Relaxed structures: In0.5Al0.5As/In0.6875Al0.3125As0.9375Sb0.0625 on AlP0.4375Sb0.5625(001)

Each layer is strained to the substrate's lattice, and an alloy is one quasirandom cell.

Bulk In0.5Al0.5As, strained in its (001) plane (In0.5Al0.5As), relaxed in r2SCAN+rVV10:
{"group": "C2", "cell": {"a": 11.716, "b": 11.716, "c": 11.759, "beta": 90.0}, "sites": [["Al", "4c", 0.121, 0.625, 0.8705], ["Al", "4c", 0.1213, 0.625, 0.3794], ["Al", "4c", 0.125, 0.8711, 0.6211], ["Al", "4c", 0.125, 0.379, 0.6201], ["As", "2a", 0, 0.2497, 0], ["As", "2a", 0, 0.7363, 0], ["As", "2b", 0, 0.2629, 0.5], ["As", "2b", 0, 0.7498, 0.5], ["As", "4c", 0.0065, 0.9937, 0.7401], ["As", "4c", 0.0067, 0.5069, 0.7401], ["As", "4c", 0.2367, 0.7505, 0.7498], ["As", "4c", 0.2432, 0.4932, 0.4905], ["As", "4c", 0.2435, 0.5063, 0.9902], ["As", "4c", 0.25, 0.7502, 0.2696], ["In", "4c", 0.1249, 0.3793, 0.1296], ["In", "4c", 0.1249, 0.8706, 0.1295], ["In", "4c", 0.1294, 0.125, 0.3795], ["In", "4c", 0.1296, 0.125, 0.8704]]}

Bulk In0.6875Al0.3125As0.9375Sb0.0625, strained in its (001) plane (5 Al, 15 As, 11 In and 1 Sb atoms), relaxed in r2SCAN+rVV10:
32
Lattice="8.2845 0 0 0 8.2845 0 0 0 12.2136" pbc="T T T"
In 0.073 8.263 0.603
Al 4.069 8.267 0.588
In 4.157 4.164 0.684
In 8.268 4.166 0.686
As 2.173 0.002 2.14
Sb 6.127 8.273 2.181
As 2.058 4.142 2.26
As 6.226 4.147 2.294
In 2.063 2.036 3.809
In 2.062 6.25 3.802
In 6.231 2.114 3.915
In 6.231 6.165 3.908
As 4.118 2.081 5.419
As 4.126 6.201 5.392
As 0.029 1.973 5.497
As 0.018 6.311 5.471
In 4.15 4.157 6.975
In 8.276 4.156 6.976
In 4.162 8.269 6.96
Al 8.268 8.269 6.957
As 1.974 8.184 8.402
As 6.31 0 8.489
As 2.082 4.244 8.516
As 6.199 4.14 8.6
In 2.074 2.049 9.898
Al 6.205 2.04 9.918
Al 2.068 6.237 9.9
Al 6.208 6.244 9.914
As 0.007 6.193 11.239
As 8.191 2.093 11.33
As 4.124 6.303 11.303
As 4.225 1.985 11.393

A superlattice of the two layers (18 Al, 46 As, 30 In and 2 Sb atoms), relaxed in r2SCAN:
96
Lattice="8.2845 0 0 0 8.2845 0 0 0 35.9617" pbc="T T T"
Al 0.016 4.155 0.688
Al 4.133 4.154 0.724
Al 4.154 8.273 0.716
In 8.271 8.274 0.739
As 2.067 4.138 2.043
As 2.188 0.005 2.146
As 6.222 4.234 2.064
As 6.095 8.195 2.206
In 6.181 2.116 3.631
Al 6.183 6.172 3.597
In 2.113 2.107 3.67
In 2.109 6.179 3.662
As 8.164 6.21 5.026
As 4.274 6.095 5.144
As 8.279 2.067 5.161
As 4.157 2.175 5.279
Al 4.179 4.177 6.667
In 8.241 4.18 6.666
In 4.183 8.24 6.667
In 8.238 8.239 6.666
As 2.175 4.259 8.069
As 6.099 4.146 8.191
As 2.066 8.176 8.19
As 6.212 0 8.311
In 2.102 2.112 9.587
Al 6.18 2.107 9.59
Al 2.099 6.177 9.582
Al 6.182 6.181 9.585
As 8.278 6.087 10.883
As 8.17 2.191 11
As 4.145 6.211 10.987
As 4.257 2.072 11.103
Al 4.179 4.177 12.395
Al 8.23 4.179 12.424
Al 4.173 8.248 12.399
In 8.239 8.246 12.378
As 2.08 4.15 13.665
As 6.182 4.262 13.847
As 2.164 8.282 13.765
As 6.104 8.168 13.901
In 2.114 2.111 15.28
In 6.158 2.079 15.332
In 2.109 6.18 15.298
Al 6.162 6.208 15.367
As 8.202 6.183 16.721
As 0.018 2.101 16.794
As 4.208 6.256 16.878
As 4.108 2.027 16.953
In 0.077 8.265 18.276
Al 4.047 8.268 18.287
In 8.266 4.16 18.377
In 4.149 4.16 18.482
As 2.159 8.263 19.84
Sb 6.126 0.015 19.852
As 6.252 4.128 20.018
As 2.025 4.155 19.992
In 2.057 2.024 21.497
In 2.056 6.255 21.525
In 6.242 2.098 21.63
In 6.243 6.186 21.578
As 4.114 2.078 23.106
As 4.144 6.205 23.074
As 0.039 1.969 23.197
As 0.008 6.317 23.167
In 4.165 8.268 24.644
Al 8.271 8.269 24.644
In 4.155 4.158 24.654
In 8.278 4.158 24.658
As 1.974 8.182 26.073
As 6.317 0.001 26.16
As 2.084 4.245 26.192
As 6.204 4.14 26.279
In 2.068 2.044 27.564
Al 6.218 2.034 27.582
Al 2.065 6.242 27.566
Al 6.219 6.25 27.579
As 0.012 6.202 28.913
As 4.129 6.322 28.94
As 4.232 1.966 29.031
As 8.192 2.086 29.005
In 4.162 4.165 30.476
In 0.074 8.263 30.504
Al 4.074 8.266 30.455
In 8.267 4.169 30.564
As 2.192 0.012 32.019
As 2.105 4.134 32.069
As 6.182 4.162 32.111
Sb 6.116 8.26 32.07
In 2.125 6.22 33.622
In 2.127 2.069 33.662
In 6.185 2.147 33.737
In 6.183 6.133 33.778
As 0.024 2.16 35.232
As 0.052 6.124 35.214
As 4.107 6.207 35.338
As 4.142 2.078 35.356
